Relaxed structures from a DFT study of gaseous SnMe3(SiMe3); name: trimethyl(trimethylsilyl)tin

They can include metastable forms and fragments. An ion may have rearranged or come apart. Learned potentials proposed many of the starting structures.

The neutral form of SnMe3(SiMe3) (6 C, 18 H, 1 Si and 1 Sn atoms, singlet), relaxed in ωB97X-D3(BJ):
26
pbc="F F F"
Sn 0.726 -0.884 -0.321
C 1.98 -0.318 -1.964
H 1.376 -0.052 -2.845
H 2.645 -1.15 -2.241
H 2.604 0.549 -1.699
C 2.014 -1.473 1.287
H 2.644 -0.632 1.614
H 1.427 -1.819 2.151
H 2.673 -2.294 0.966
C -0.369 -2.623 -0.927
H -0.999 -2.997 -0.106
H 0.324 -3.426 -1.222
H -1.02 -2.397 -1.785
C 0.169 2.584 0.575
Si -0.822 1.002 0.364
C -1.659 0.568 1.989
C -2.128 1.255 -0.963
H -0.482 3.422 0.871
H 0.674 2.862 -0.364
H 0.943 2.467 1.35
H -0.917 0.412 2.788
H -2.252 -0.356 1.897
H -2.338 1.375 2.312
H -1.668 1.515 -1.93
H -2.725 0.341 -1.11
H -2.818 2.07 -0.688

The cation of SnMe3(SiMe3) (6 C, 18 H, 1 Si and 1 Sn atoms, charge +1, doublet), relaxed in ωB97X-D3(BJ):
26
pbc="F F F"
Sn 0.619 1 -0.741
C -0.821 2.541 -0.577
H -0.895 2.895 0.46
H -0.505 3.381 -1.215
H -1.805 2.195 -0.921
C 0.777 0.034 -2.617
H 1.306 -0.925 -2.52
H -0.218 -0.134 -3.052
H 1.354 0.683 -3.295
C 2.405 1.236 0.369
H 2.964 2.087 -0.05
H 2.184 1.451 1.424
H 3.028 0.335 0.297
C 0.752 -2.232 0.904
Si -0.621 -1.002 0.743
C -1.079 -0.078 2.278
C -2.014 -1.471 -0.38
H 0.368 -3.107 1.459
H 1.603 -1.825 1.469
H 1.104 -2.59 -0.075
H -0.198 0.341 2.788
H -1.561 -0.785 2.977
H -1.797 0.73 2.072
H -2.614 -2.253 0.12
H -2.684 -0.622 -0.585
H -1.652 -1.886 -1.332

The anion of SnMe3(SiMe3) (6 C, 18 H, 1 Si and 1 Sn atoms, charge -1, doublet), relaxed in ωB97X-D3(BJ):
26
pbc="F F F"
Sn 0.171 -1.267 -0.395
C 1.388 -0.464 -2.04
H 0.756 -0.136 -2.884
H 2.084 -1.236 -2.413
H 1.976 0.404 -1.698
C 1.708 -1.439 1.168
H 2.246 -0.483 1.288
H 1.262 -1.704 2.142
H 2.437 -2.222 0.9
C 0.329 -3.437 -1.066
H -0.075 -4.105 -0.286
H 1.393 -3.681 -1.245
H -0.244 -3.587 -1.996
C 0.317 2.653 0.775
Si -0.778 1.122 0.416
C -1.772 0.877 2.019
C -2.036 1.745 -0.868
H -0.286 3.526 1.093
H 0.889 2.942 -0.123
H 1.045 2.432 1.574
H -1.105 0.593 2.85
H -2.509 0.067 1.893
H -2.311 1.797 2.31
H -1.531 1.997 -1.816
H -2.781 0.962 -1.087
H -2.57 2.645 -0.513

The neutral form of SnMe2(SiMe3) (5 C, 15 H, 1 Si and 1 Sn atoms, doublet), relaxed in ωB97X-D3(BJ):
22
pbc="F F F"
Sn -0.146 0.34 -1.602
C -2.13 1.177 -1.702
H -2.164 2.175 -1.242
H -2.832 0.519 -1.163
H -2.467 1.26 -2.746
C -0.325 -1.625 -2.47
H -1.074 -2.206 -1.908
H 0.633 -2.164 -2.434
H -0.653 -1.561 -3.518
C 2.371 -0.559 0.86
Si 0.657 0.201 0.813
C -0.531 -0.876 1.796
C 0.695 1.924 1.554
H 2.729 -0.651 1.9
H 2.372 -1.565 0.412
H 3.094 0.058 0.304
H -0.58 -1.895 1.38
H -0.208 -0.953 2.848
H -1.55 -0.457 1.784
H 1.395 2.576 1.007
H -0.301 2.393 1.518
H 1.015 1.889 2.608

The cation of SnMe2(SiMe3) (5 C, 15 H, 1 Si and 1 Sn atoms, charge +1, singlet), relaxed in ωB97X-D3(BJ):
22
pbc="F F F"
Sn -0.623 -0.088 -1.164
C -2.14 1.21 -1.845
H -2.25 2.095 -1.204
H -3.093 0.656 -1.865
H -1.919 1.522 -2.878
C -0.354 -1.62 -2.589
H -1.315 -2.135 -2.746
H 0.407 -2.349 -2.281
H -0.062 -1.166 -3.549
C 2.33 -0.574 0.772
Si 0.634 0.117 1.083
C -0.392 -0.927 2.234
C 0.612 1.925 1.507
H 2.902 -0.547 1.715
H 2.294 -1.621 0.437
H 2.892 0.015 0.03
H -0.434 -1.982 1.92
H 0.077 -0.901 3.232
H -1.419 -0.547 2.345
H 1.158 2.533 0.769
H -0.413 2.315 1.595
H 1.107 2.068 2.482

The anion of SnMe2(SiMe3) (5 C, 15 H, 1 Si and 1 Sn atoms, charge -1, singlet), relaxed in ωB97X-D3(BJ):
22
pbc="F F F"
Sn 0.09 0.706 -1.948
C -2.083 1.037 -1.562
H -2.246 1.967 -0.989
H -2.521 0.198 -0.994
H -2.631 1.132 -2.516
C -0.131 -1.483 -2.327
H -0.832 -1.95 -1.614
H 0.843 -1.997 -2.244
H -0.514 -1.656 -3.348
C 2.24 -0.63 0.837
Si 0.598 0.293 0.562
C -0.702 -0.755 1.475
C 0.747 1.881 1.603
H 2.445 -0.798 1.91
H 2.216 -1.611 0.333
H 3.083 -0.06 0.41
H -0.825 -1.734 0.983
H -0.421 -0.932 2.53
H -1.684 -0.253 1.46
H 1.548 2.529 1.209
H -0.192 2.458 1.566
H 0.972 1.66 2.663
